Relaxed surfaces of BaB3C2N (C2)

Miller indices refer to the conventional cell with roughly a = 7.9 Å, b = 4.6 Å, c = 5.2 Å, beta = 102.4°. A slab's termination, or an adsorbate's site, needn't be the most stable one. Unless it was free, the lattice is the bulk crystal's, which may come from another functional.

A (001) slab (18 B, 6 Ba, 12 C and 6 N atoms), relaxed in r2SCAN:
42
Lattice="4.5938 0 0 0 7.9342 0 0 0 31.1855" pbc="T T F"
Ba 0.19 0.735 7.381
B 1.879 3.648 9.439
N 1.134 4.948 9.355
B 4.228 4.946 9.416
B 1.876 6.248 9.417
C 3.422 6.269 9.472
C 1.129 2.293 9.625
C 3.422 3.632 9.552
N 3.431 0.974 9.748
B 4.166 2.31 9.657
B 1.929 0.975 9.765
C 1.128 7.575 9.765
B 4.162 7.568 9.756
Ba 2.055 5.172 11.997
Ba 4.507 1.182 12.305
C 3.187 6.791 14.549
N 0.901 5.463 14.597
B 3.99 5.464 14.587
B 1.638 6.784 14.617
B 1.639 4.145 14.702
C 3.188 4.148 14.705
C 0.891 2.806 14.771
B 3.936 2.808 14.773
C 0.891 0.163 14.926
B 3.935 0.169 14.858
B 1.693 1.49 14.889
N 3.198 1.491 14.878
Ba 2.207 5.77 17.17
Ba 4.349 1.78 17.478
N 1.132 5.975 19.728
B 4.223 5.974 19.71
B 1.863 7.315 19.72
C 3.423 7.308 19.711
B 1.867 4.639 19.818
C 3.423 4.656 19.849
C 1.122 3.317 19.924
C 1.122 0.68 20.003
B 4.173 3.302 20.036
B 4.17 0.701 20.058
B 1.929 2.004 20.06
N 3.428 2.002 20.12
Ba 2.486 6.211 22.094

A (001) slab (9 B, 3 Ba, 6 C and 3 N atoms), relaxed in r2SCAN with the first 7 atoms held:
21
Lattice="4.5841 0 0 2.2823 3.9755 0 0 0 28.7505" pbc="T T F"
C 3.74 3.372 13.028
B 4.518 2.032 13.083
B 2.198 0.749 13.158
N 1.443 2.053 13.158
B 2.212 3.351 13.233
C 3.739 0.717 13.287
Ba 4.917 2.846 15.722
B 4.426 0.838 7.948
B 2.128 2.221 7.935
B 4.464 3.515 7.916
N 5.962 3.504 7.888
C 1.388 0.855 8.033
C 3.673 2.179 8.032
Ba 5.778 3.448 10.547
B 3.47 1.482 18.227
C 2.693 2.824 18.208
B 1.149 0.203 18.322
N 4.976 1.506 18.33
C 2.69 0.171 18.442
B 5.745 2.803 18.408
Ba 3.732 2.313 20.802
